Relaxed structures from a DFT study of an O dangling bond (backed by one Si) near the interface of SiO2 on Si(111) (model 2)

They can include metastable forms and reference structures, such as a clean host or a free molecule. Learned potentials proposed many of the starting structures, and made any amorphous part.

A periodic cell (H3O84Si183, net moment 1 μB), relaxed in HSE06:
270
Lattice="11.5491 0 0 0 13.3358 0 0.6041 -0.0856 30.1759" pbc="T T T"
Si 4.103 0 0.75
Si 2.178 3.26 0.794
Si 9.809 3.332 0.806
Si 4.001 6.667 0.845
Si 0.018 0.026 0.86
Si 0.198 6.869 0.902
Si 5.967 9.89 0.856
Si 6.021 3.306 0.987
Si 7.87 6.607 1.015
Si 1.994 9.984 0.994
Si 7.811 0.015 1.148
Si 9.937 9.931 1.071
Si 2.072 5.534 1.546
Si 2.08 12.286 1.503
Si 9.883 5.576 1.636
Si 3.996 8.882 1.646
Si 0.247 2.215 1.674
Si 4.083 2.178 1.684
Si 5.917 5.537 1.714
Si 7.92 8.85 1.712
Si 5.905 12.125 1.708
Si 7.941 2.247 1.83
Si 9.764 12.18 1.77
Si 0.219 8.896 2.082
Si 2.1 12.235 3.927
Si 0.204 2.213 4.037
Si 4.045 2.187 4.04
Si 2.096 5.526 3.955
Si 9.839 5.549 4.013
Si 4.024 8.881 4.02
Si 7.902 2.232 4.145
Si 5.933 5.545 4.06
Si 7.894 8.881 4.066
Si 5.921 12.173 4.058
Si 9.798 12.202 4.106
Si 0.197 8.871 4.343
Si 2.121 1.08 4.823
Si 5.962 1.074 4.838
Si 0.196 4.432 4.825
Si 4.01 4.421 4.813
Si 7.891 4.471 4.844
Si 5.949 7.774 4.827
Si 3.984 11.101 4.817
Si 9.831 1.099 4.862
Si 2.153 7.717 4.868
Si 9.78 7.738 4.905
Si 0.206 11.15 4.877
Si 7.863 11.094 4.857
Si 2.117 1.077 7.191
Si 5.957 1.078 7.192
Si 9.824 1.09 7.212
Si 0.198 4.421 7.186
Si 4.025 4.422 7.179
Si 7.888 4.45 7.198
Si 2.139 7.736 7.212
Si 9.79 7.744 7.244
Si 5.952 7.77 7.188
Si 0.201 11.128 7.218
Si 4.016 11.101 7.178
Si 7.878 11.095 7.201
Si 0.193 -0.006 8.02
Si 7.883 -0.022 7.983
Si 2.114 3.297 7.976
Si 5.959 3.31 7.952
Si 9.81 3.319 7.969
Si 0.193 6.64 7.974
Si 4.048 6.638 7.996
Si 7.856 6.656 8.015
Si 2.11 9.977 7.967
Si 5.945 9.993 7.967
Si 9.813 9.992 7.967
Si 4.037 13.31 8
Si 7.879 -0.03 10.339
Si 2.121 3.285 10.334
Si 5.965 3.305 10.314
Si 9.813 3.306 10.322
Si 11.744 6.639 10.323
Si 4.034 6.653 10.343
Si 2.118 9.989 10.313
Si 5.964 9.994 10.322
Si 9.818 9.99 10.321
Si 4.048 -0.028 10.366
Si 11.736 -0.023 10.366
Si 7.861 6.652 10.36
Si 4.056 2.198 11.143
Si 7.887 2.19 11.111
Si 11.731 2.196 11.129
Si 2.115 5.508 11.095
Si 5.933 5.518 11.117
Si 9.804 5.534 11.077
Si 4.039 8.896 11.103
Si 7.888 8.888 11.109
Si 11.746 8.873 11.083
Si 2.114 12.199 11.134
Si 9.798 12.204 11.135
Si 5.968 12.192 11.171
Si 2.112 5.49 13.44
Si 9.799 5.529 13.413
Si 11.764 8.874 13.425
Si 4.079 2.196 13.512
Si 7.897 2.183 13.469
Si 11.73 2.183 13.481
Si 5.908 5.519 13.458
Si 4.045 8.927 13.451
Si 7.905 8.882 13.462
Si 2.111 12.205 13.49
Si 9.788 12.204 13.495
Si 5.98 12.178 13.552
Si 2.151 7.728 14.137
Si 2.132 1.099 14.241
Si 7.857 4.428 14.163
Si 11.704 4.409 14.203
Si 5.951 7.764 14.16
Si 9.843 7.752 14.171
Si 11.716 11.092 14.238
Si 6.002 1.066 14.324
Si 9.807 1.084 14.318
Si 4.004 4.407 14.339
Si 4.014 11.135 14.359
Si 7.912 11.063 14.368
Si 11.664 4.399 16.537
Si 7.81 4.458 16.481
Si 2.205 7.695 16.451
Si 9.915 7.722 16.499
Si 5.964 7.787 16.48
Si 2.149 1.11 16.587
Si 11.705 11.084 16.585
Si 6.074 1.057 16.699
Si 9.802 1.083 16.705
Si 3.978 4.385 16.737
Si 7.956 10.997 16.764
Si 3.995 11.183 16.761
Si 7.916 6.698 17.172
Si 2.044 9.884 17.249
Si 11.848 6.604 17.259
Si 11.793 -0.011 17.361
Si 1.957 3.293 17.428
Si 5.974 3.309 17.388
Si 9.673 3.377 17.35
Si 4.118 6.654 17.392
Si 5.919 9.97 17.35
Si 4.084 0.161 17.544
Si 9.914 9.835 17.506
Si 7.957 13.202 17.592
O 7.9 6.775 18.803
O 1.703 9.52 18.83
H 6.09 3.369 18.874
O 11.904 0.057 19.004
O 1.634 3.225 19.047
O 9.401 3.618 18.965
O 4.248 6.82 19.033
O 4.176 0.653 19.133
Si 0.551 6.659 19.586
Si 5.582 9.766 19.638
Si 10.175 9.114 19.799
O 4.005 9.821 19.977
O 2.142 11.725 19.98
Si 8.257 13.278 19.983
O 9.075 1.302 20.131
Si 7.609 7.602 20.138
O 10.988 7.733 20.053
Si 2.431 10.142 20.139
O 11.856 5.185 20.236
O 1.976 7.16 20.187
O 6.193 8.366 20.165
Si 1.186 12.975 20.318
Si 9.516 2.816 20.362
Si 0.825 3.647 20.387
O 8.687 8.787 20.352
O 6.289 10.971 20.45
Si 3.496 6.694 20.457
Si 3.817 0.684 20.722
O 11.082 2.756 20.732
O 9.135 12.119 20.718
O 10.867 10.228 20.751
O 6.892 0.078 20.863
O 2.207 0.763 20.855
O 3.549 5.14 20.882
O 7.605 6.465 21.261
O 4.409 12.645 21.337
H 1.94 9.627 21.411
Si 5.958 12.215 21.418
O 8.57 3.438 21.504
Si 10.438 11.587 21.514
O 11.658 12.639 21.457
O 4.462 1.863 21.623
O 1.804 3.411 21.649
O 4.083 7.482 21.739
Si 2.83 4.52 22.192
O 1.866 5.663 22.853
Si 7.586 6.459 22.863
O 6.49 2.704 23.042
Si 7.926 3.451 22.992
O 5.079 9.488 23.021
O 6.25 11.864 22.955
Si 4.877 2.531 23.05
O 3.994 3.909 23.136
Si 4.819 7.894 23.109
O 10.229 11.296 23.079
O 8.916 7.226 23.325
O 7.617 4.965 23.426
O 6.226 7.156 23.356
O 11.03 4.551 23.664
Si 0.666 5.632 23.938
Si 5.908 10.585 23.871
O 9.037 2.856 24.025
O 11.446 7.065 24.143
O 7.328 9.949 24.282
O 4.503 1.696 24.384
O 3.921 7.544 24.414
Si 9.895 7.38 24.587
Si 10.688 11.571 24.606
O 11.575 2.238 24.693
Si 10.447 3.384 24.653
O 11.358 13.026 24.772
O 11.798 10.51 25.14
O 4.987 11.041 25.111
O 9.592 8.851 25.17
O 2.241 0.809 25.27
O 1.446 5.109 25.256
Si 0.624 0.936 25.419
Si 8.456 9.969 25.424
O 9.303 11.358 25.452
O 9.46 6.355 25.743
Si 3.692 1.379 25.751
Si 3.889 7.535 26.032
O 10.226 3.95 26.164
O 2.577 10.81 26.235
Si 4.153 10.538 26.405
O 2.393 7.179 26.525
O 4.599 0.375 26.648
O 4.359 8.959 26.61
Si 1.02 10.557 26.563
O 3.451 2.67 26.697
Si 1.578 5.796 26.707
O 4.889 6.448 26.677
O 7.589 9.747 26.776
Si 10.169 5.415 26.853
O 11.886 1.015 27.006
O 11.624 6.016 27.211
O 0.764 9.211 27.44
O 11.992 11.776 27.435
O 6.955 12.797 27.587
O 2.371 4.838 27.711
O 4.741 11.336 27.676
O 9.725 13.107 27.687
Si 5.33 12.839 27.801
Si 11.326 13.161 27.93
Si 3.426 3.652 27.968
Si 5.306 5.894 28.133
O 4.899 4.321 28.172
O 9.331 5.562 28.21
O 6.873 6.148 28.318
Si 7.866 9.613 28.36
Si 8.37 12.576 28.373
O 8.634 8.188 28.516
O 8.626 11.001 28.745
Si 8.312 6.616 28.886
Si 0.797 8.967 29.036
O 4.942 0.028 29.289
O 2.966 2.935 29.345
O 11.82 0.023 29.444
O 10.625 3.067 29.449
O 4.559 6.642 29.367
O 6.59 9.596 29.375
O 0.807 7.4 29.522
O 2.17 9.671 29.583
O 8.237 0.108 29.712
H 6.72 3.179 29.682
O 11.028 9.69 29.67

A periodic cell (H7O168Si366, net moment 1 μB), relaxed in HSE06:
541
Lattice="11.5491 13.3358 0 -11.5491 13.3358 0 0.6041 -0.0856 30.1759" pbc="T T T"
Si 2.18 3.252 0.807
Si -7.439 13.332 0.752
Si 4.102 13.334 0.757
Si 2.172 16.602 0.798
Si 4.007 19.997 0.849
Si -1.721 3.324 0.945
Si 4.003 6.662 0.853
Si 0.194 6.859 0.918
Si -5.575 9.888 0.854
Si 5.968 9.896 0.863
Si -11.506 13.35 0.87
Si 0.031 13.343 0.864
Si -1.738 16.683 0.856
Si 0.194 20.207 0.91
Si -3.685 6.613 1.023
Si 2.001 9.969 1
Si -5.52 16.637 0.992
Si 6.015 16.635 1.005
Si -3.686 19.953 1.024
Si 2.007 23.308 0.992
Si -1.609 9.925 1.079
Si -1.609 23.27 1.078
Si -3.728 13.336 1.151
Si 7.825 13.35 1.16
Si 2.072 5.527 1.548
Si -9.461 12.268 1.488
Si 2.085 12.269 1.503
Si 2.07 18.873 1.543
Si -7.546 8.874 1.641
Si -1.676 18.922 1.642
Si 0.219 2.215 1.659
Si -1.688 5.576 1.652
Si -3.632 8.853 1.711
Si 4.002 8.876 1.65
Si -5.641 12.123 1.705
Si 5.91 12.133 1.709
Si -7.464 15.512 1.679
Si 0.253 15.529 1.675
Si 4.07 15.511 1.69
Si -5.631 18.868 1.718
Si 5.914 18.868 1.719
Si -3.63 22.193 1.714
Si -1.777 12.172 1.774
Si 9.777 12.181 1.776
Si -3.607 15.566 1.839
Si 7.925 15.581 1.862
Si 0.22 8.888 2.087
Si 0.224 22.232 2.083
Si -9.449 12.23 3.92
Si 2.099 12.228 3.929
Si 0.202 2.205 4.028
Si -1.716 5.549 4.029
Si 2.094 5.522 3.958
Si -7.523 8.877 4.017
Si 4.024 8.875 4.024
Si -7.506 15.518 4.037
Si 0.199 15.544 4.041
Si 4.04 15.521 4.045
Si -1.715 18.886 4.019
Si 2.095 18.861 3.954
Si -3.655 8.876 4.069
Si -5.627 12.168 4.057
Si -1.751 12.196 4.109
Si 5.92 12.171 4.061
Si 9.797 12.198 4.111
Si -5.619 18.878 4.064
Si 5.932 18.879 4.065
Si -3.655 22.216 4.069
Si -3.649 15.563 4.153
Si 7.893 15.56 4.173
Si 0.197 8.867 4.349
Si 0.198 22.206 4.345
Si 0.194 4.423 4.82
Si -5.599 7.772 4.829
Si 5.952 7.771 4.828
Si -7.565 11.097 4.812
Si 3.986 11.096 4.819
Si -9.434 14.414 4.815
Si -5.59 14.405 4.837
Si 2.12 14.41 4.823
Si 5.954 14.404 4.85
Si -7.54 17.752 4.812
Si -3.66 17.804 4.846
Si 0.194 17.766 4.821
Si 4.008 17.756 4.814
Si -3.662 4.468 4.855
Si -1.769 7.737 4.911
Si 2.154 7.712 4.87
Si -3.686 11.089 4.857
Si 0.207 11.145 4.879
Si 7.863 11.092 4.859
Si -1.718 14.428 4.866
Si 9.833 14.43 4.865
Si -1.767 21.074 4.907
Si 2.155 21.051 4.866
Si 0.209 24.484 4.876
Si -3.665 4.449 7.207
Si 0.194 4.416 7.181
Si -1.762 7.743 7.249
Si 2.137 7.732 7.213
Si -5.599 7.768 7.19
Si 5.95 7.767 7.189
Si -7.536 11.098 7.174
Si -3.674 11.091 7.2
Si 0.199 11.125 7.221
Si 4.014 11.097 7.179
Si 7.875 11.093 7.202
Si -9.435 14.409 7.184
Si -5.595 14.41 7.19
Si -1.728 14.423 7.216
Si 2.112 14.41 7.191
Si 5.951 14.41 7.2
Si 9.822 14.423 7.215
Si -7.527 17.754 7.178
Si -3.664 17.783 7.2
Si 0.194 17.754 7.183
Si 4.021 17.756 7.18
Si -1.761 21.079 7.245
Si 2.137 21.069 7.21
Si 0.2 24.462 7.218
Si -1.739 3.316 7.969
Si 2.112 3.293 7.971
Si 0.192 6.636 7.972
Si 4.048 6.635 7.995
Si -3.693 6.656 8.018
Si -5.605 9.992 7.966
Si -1.736 9.991 7.968
Si 2.11 9.974 7.967
Si 5.945 9.991 7.968
Si -11.356 13.328 8.019
Si -7.514 13.308 7.996
Si -3.667 13.311 7.981
Si 0.192 13.327 8.021
Si 4.034 13.306 8.003
Si 7.883 13.312 7.983
Si -5.591 16.643 7.951
Si 2.112 16.631 7.973
Si 5.956 16.644 7.955
Si -1.74 16.653 7.968
Si -3.692 19.99 8.015
Si 0.193 19.974 7.971
Si 4.047 19.973 7.996
Si -1.735 23.327 7.965
Si 2.11 23.311 7.965
Si -1.739 3.304 10.322
Si 2.118 3.283 10.33
Si 0.191 6.637 10.321
Si 4.032 6.651 10.343
Si -5.589 9.994 10.321
Si -1.735 9.989 10.321
Si 2.115 9.987 10.313
Si 5.961 9.993 10.322
Si -3.674 13.304 10.338
Si 7.876 13.305 10.339
Si -5.587 16.639 10.312
Si -1.739 16.64 10.322
Si 2.118 16.62 10.332
Si 5.961 16.64 10.316
Si 0.192 19.973 10.32
Si 4.031 19.987 10.343
Si -1.734 23.325 10.32
Si 2.115 23.323 10.311
Si -3.692 6.652 10.363
Si -7.505 13.306 10.362
Si 0.184 13.312 10.367
Si 4.043 13.306 10.368
Si 11.734 13.312 10.365
Si -3.691 19.987 10.36
Si 0.181 2.195 11.127
Si -1.747 5.533 11.075
Si 2.113 5.506 11.092
Si -7.511 8.896 11.101
Si -3.662 8.889 11.108
Si 0.195 8.871 11.079
Si 4.038 8.895 11.102
Si 7.888 8.888 11.108
Si -9.436 12.198 11.131
Si -1.753 12.204 11.134
Si 2.112 12.197 11.135
Si 9.797 12.204 11.133
Si -7.494 15.533 11.139
Si -3.663 15.525 11.109
Si 0.181 15.531 11.128
Si 4.054 15.533 11.142
Si 7.886 15.525 11.11
Si 2.113 18.843 11.093
Si -5.617 18.853 11.114
Si -1.746 18.869 11.075
Si 5.931 18.854 11.116
Si 0.196 22.207 11.079
Si -5.584 12.192 11.168
Si 5.966 12.192 11.17
Si -1.754 5.529 13.411
Si 2.107 5.491 13.437
Si 0.212 8.873 13.421
Si 4.042 8.926 13.449
Si 2.106 18.827 13.438
Si -1.754 18.865 13.411
Si 0.212 22.209 13.422
Si 4.041 22.262 13.449
Si 0.178 2.182 13.479
Si -3.648 8.883 13.461
Si 7.902 8.883 13.46
Si -9.443 12.205 13.487
Si -5.574 12.18 13.549
Si -1.765 12.204 13.494
Si 2.106 12.204 13.49
Si 9.785 12.203 13.493
Si -7.474 15.532 13.509
Si -3.655 15.519 13.467
Si 0.178 15.518 13.481
Si 4.075 15.533 13.511
Si 7.893 15.519 13.467
Si -5.644 18.855 13.456
Si 5.903 18.855 13.457
Si 5.975 12.179 13.551
Si 2.15 7.729 14.133
Si 2.15 21.065 14.134
Si 0.153 4.41 14.199
Si -5.599 7.765 14.157
Si -1.707 7.753 14.168
Si 5.951 7.765 14.156
Si 0.163 11.092 14.235
Si -9.417 14.435 14.236
Si 2.132 14.435 14.239
Si 0.152 17.746 14.201
Si -3.694 17.764 14.161
Si 7.854 17.764 14.16
Si -1.707 21.088 14.169
Si 0.164 24.429 14.233
Si 4.002 4.409 14.335
Si -5.548 14.403 14.321
Si -1.742 14.42 14.316
Si 6.001 14.403 14.322
Si 9.807 14.42 14.315
Si 4.001 17.745 14.337
Si -7.537 11.137 14.357
Si -3.64 11.065 14.366
Si 4.013 11.135 14.359
Si 7.909 11.065 14.366
Si 2.202 7.696 16.447
Si 2.202 21.032 16.448
Si 0.111 4.4 16.533
Si -1.636 7.723 16.495
Si -5.587 7.787 16.477
Si 5.964 7.785 16.475
Si 0.11 17.736 16.536
Si -3.742 17.793 16.479
Si 7.806 17.793 16.477
Si -1.636 21.059 16.497
Si 0.153 11.082 16.582
Si -9.403 14.447 16.582
Si 2.147 14.447 16.586
Si 0.154 24.42 16.579
Si 3.975 4.387 16.732
Si -5.478 14.395 16.696
Si -1.748 14.418 16.704
Si 6.07 14.395 16.698
Si 9.8 14.418 16.702
Si 3.974 17.723 16.735
Si -3.598 10.999 16.761
Si 7.952 10.999 16.762
Si -7.557 11.185 16.759
Si 3.993 11.182 16.761
Si -3.632 6.697 17.164
Si 2.043 9.886 17.245
Si -3.631 20.033 17.168
Si 2.043 23.222 17.244
Si -1.878 3.378 17.346
Si 0.299 6.605 17.254
Si -5.631 9.972 17.346
Si 5.92 9.969 17.348
Si -1.878 16.713 17.349
Si 0.299 19.941 17.257
Si 1.956 3.295 17.422
Si 4.118 6.657 17.386
Si 0.244 13.324 17.357
Si 11.793 13.326 17.355
Si -5.579 16.648 17.385
Si 1.956 16.63 17.425
Si 5.97 16.648 17.385
Si 4.117 19.993 17.389
Si -1.638 9.836 17.503
Si -7.465 13.5 17.54
Si 4.084 13.497 17.543
Si -1.635 23.173 17.502
Si -3.592 13.203 17.59
Si 7.957 13.203 17.591
O -3.651 6.777 18.796
O 1.698 9.524 18.827
O -3.652 20.114 18.799
O 1.697 22.861 18.826
H -5.464 16.709 18.87
H 6.087 16.71 18.87
O 0.353 0.06 18.999
O 1.633 3.229 19.042
O -2.153 3.618 18.962
O 4.25 6.824 19.028
O 0.357 13.391 19
O 1.631 16.564 19.045
O -2.155 16.952 18.964
O 4.246 20.158 19.031
O -7.375 13.998 19.128
O 4.176 13.989 19.133
Si 0.551 6.662 19.581
Si -5.97 9.77 19.633
Si 5.58 9.764 19.636
Si 0.55 19.999 19.584
Si -1.377 9.114 19.797
Si -1.374 22.455 19.795
O -7.548 9.822 19.971
O 4.002 9.816 19.972
O -9.408 11.729 19.977
O 2.143 11.725 19.982
Si -3.292 13.277 19.982
Si 8.256 13.279 19.982
Si -3.945 7.602 20.13
O -0.561 7.734 20.05
Si 2.429 10.141 20.136
O -2.469 14.634 20.131
O 9.072 14.64 20.134
Si -3.938 20.941 20.135
O -0.562 21.073 20.051
Si 2.428 23.481 20.134
O 0.306 5.188 20.233
O 1.977 7.161 20.182
O -5.359 8.368 20.16
O 6.193 8.365 20.169
O 0.306 18.525 20.235
O 1.975 20.5 20.187
Si -10.365 12.979 20.313
Si 1.185 12.975 20.316
O -2.863 22.129 20.346
Si -2.034 2.817 20.358
Si 0.824 3.651 20.381
O -2.863 8.782 20.352
O -5.264 10.972 20.448
O 6.285 10.971 20.447
Si -2.035 16.149 20.361
Si 0.823 16.987 20.385
Si 3.497 6.697 20.451
Si 3.494 20.033 20.456
O -0.468 2.759 20.728
O -2.418 12.118 20.722
O 9.133 12.122 20.721
Si -7.734 14.025 20.717
Si 3.816 14.019 20.722
O -0.469 16.096 20.731
O -0.687 10.227 20.751
O -9.345 14.104 20.85
O -0.683 23.568 20.751
O 3.552 5.142 20.875
O -4.659 13.417 20.858
O 6.89 13.414 20.861
O 2.206 14.099 20.854
O 3.548 18.48 20.882
O -3.959 6.459 21.25
O -7.144 12.648 21.329
O 4.407 12.645 21.339
O -3.932 19.803 21.258
H 1.938 9.625 21.407
Si -5.596 12.219 21.412
Si 5.956 12.214 21.416
H 1.938 22.967 21.407
Si -1.112 11.587 21.514
Si 10.439 11.591 21.513
O 0.107 12.639 21.454
O -2.982 16.766 21.507
O 8.574 16.778 21.506
O 0.108 25.98 21.453
O 1.804 3.415 21.644
O -7.088 15.2 21.624
O 4.462 15.198 21.625
O 1.803 16.75 21.646
O 4.082 7.482 21.737
O 4.082 20.821 21.739
Si 2.833 4.522 22.184
Si 2.829 17.858 22.191
O 1.869 5.667 22.844
Si -3.969 6.461 22.851
O 1.864 19 22.854
Si -3.958 19.795 22.86
O -6.474 9.492 23.022
O 5.079 9.488 23.021
O -5.308 11.872 22.952
O 6.253 11.863 22.953
O 6.49 16.045 23.041
Si -3.623 16.785 22.995
Si 7.926 16.791 22.99
Si 4.823 7.894 23.105
O -1.315 11.295 23.081
O 10.234 11.302 23.08
Si -6.674 15.869 23.052
Si 4.876 15.869 23.051
O -5.061 16.039 23.05
O -7.555 17.248 23.132
O 3.993 17.246 23.134
Si 4.818 21.234 23.109
O -2.633 7.23 23.298
O 6.231 7.156 23.348
O -2.63 20.561 23.329
O -5.321 7.162 23.353
O -3.93 18.301 23.423
O 7.62 18.307 23.425
O -0.516 4.554 23.657
O -0.516 17.886 23.673
Si 0.67 5.638 23.926
Si -5.648 10.594 23.868
Si 5.907 10.587 23.871
Si 0.669 18.969 23.944
O -2.512 16.194 24.031
O 9.037 16.2 24.029
O -0.107 7.068 24.131
O -0.102 20.4 24.152
O 7.325 9.949 24.288
O -4.225 9.965 24.278
O 3.931 7.54 24.414
O -7.057 15.037 24.387
O 4.508 15.037 24.388
O 3.926 20.879 24.417
Si -1.1 3.39 24.645
Si -1.657 7.403 24.556
Si -0.854 11.569 24.607
Si -1.654 20.718 24.593
Si -0.862 24.91 24.609
O 0.025 2.245 24.711
O 0.024 15.572 24.705
Si -1.102 16.72 24.661
O -0.18 13.023 24.771
O 11.354 13.032 24.78
O -1.953 8.872 25.134
O 0.25 10.503 25.143
O -6.566 11.047 25.111
O 4.984 11.046 25.109
O 0.248 23.851 25.147
O 1.445 5.122 25.249
O -1.957 22.189 25.172
O -9.312 14.143 25.286
O 2.247 14.143 25.27
O 1.456 18.449 25.259
Si 0.622 0.937 25.432
Si -3.093 9.982 25.414
Si 8.454 9.971 25.428
Si 0.63 14.268 25.424
O -2.243 11.368 25.452
O 9.3 11.361 25.451
O -2.111 6.396 25.732
Si -7.858 14.717 25.758
Si 3.696 14.716 25.754
O -2.092 19.695 25.752
Si 3.907 7.536 26.031
Si 3.9 20.87 26.035
O -1.321 3.98 26.156
O 2.579 10.793 26.24
O -1.322 17.289 26.172
O 2.579 24.135 26.237
Si -7.393 10.538 26.407
Si 4.158 10.538 26.405
O 2.409 7.185 26.524
O 2.406 20.515 26.532
O -7.177 8.959 26.61
O 4.379 8.959 26.607
Si 1.021 10.544 26.567
Si 1.022 23.887 26.569
Si 1.584 5.811 26.698
O 4.9 6.447 26.681
O -6.943 13.717 26.652
O 4.607 13.716 26.652
O -8.106 16.009 26.702
O 3.447 16.005 26.7
Si 1.585 19.135 26.711
O 4.905 19.785 26.677
Si -1.378 5.46 26.812
O -3.948 9.733 26.769
O 7.592 9.752 26.783
Si -1.377 18.756 26.858
O 0.325 1.019 27.018
O 0.346 14.341 27.011
O 0.074 6.052 27.186
O 0.08 19.357 27.208
O 0.762 9.199 27.446
O 0.444 11.765 27.434
O 0.759 22.543 27.443
O 0.459 25.112 27.445
O -4.586 12.788 27.585
O 6.958 12.799 27.602
O 2.346 4.835 27.708
O -6.806 11.338 27.676
O 4.743 11.338 27.675
O -1.817 13.102 27.691
O 9.727 13.096 27.688
O 2.374 18.175 27.717
Si -6.211 12.839 27.803
Si 5.332 12.841 27.808
Si -0.215 13.149 27.935
Si 11.327 13.15 27.939
Si 3.413 3.655 27.974
Si 3.426 16.986 27.971
Si 5.311 5.893 28.141
Si 5.319 19.219 28.131
O -2.199 5.525 28.202
O 4.902 17.65 28.167
O -6.666 17.661 28.179
O -2.206 18.894 28.222
O -4.653 6.109 28.302
O -4.668 19.463 28.322
Si -3.67 9.598 28.353
Si 7.864 9.61 28.367
Si -3.172 12.564 28.373
Si 8.373 12.572 28.387
O -2.902 8.163 28.492
O -2.92 21.518 28.514
O -2.911 10.986 28.735
O 8.626 10.997 28.757
Si -3.23 6.602 28.889
Si -3.234 19.947 28.895
H -1.695 3.785 29.023
Si 0.797 8.953 29.045
Si 0.797 22.298 29.041
O 2.942 2.941 29.347
O -6.597 13.365 29.29
O 4.939 13.364 29.295
O 2.969 16.272 29.349
O 4.568 6.646 29.372
O -4.94 9.574 29.371
O 6.589 9.594 29.381
O 0.284 13.335 29.447
O 4.589 19.973 29.367
O -1.161 3.126 29.479
O 0.795 7.385 29.53
O 11.803 13.374 29.454
O -0.819 16.338 29.52
O 0.798 20.731 29.526
O 2.173 9.649 29.588
O 2.176 22.992 29.58
O -0.519 9.682 29.676
O -3.307 13.427 29.714
O 8.259 13.451 29.72
H -4.81 16.515 29.686
H 6.727 16.509 29.698
O -0.516 23.03 29.675
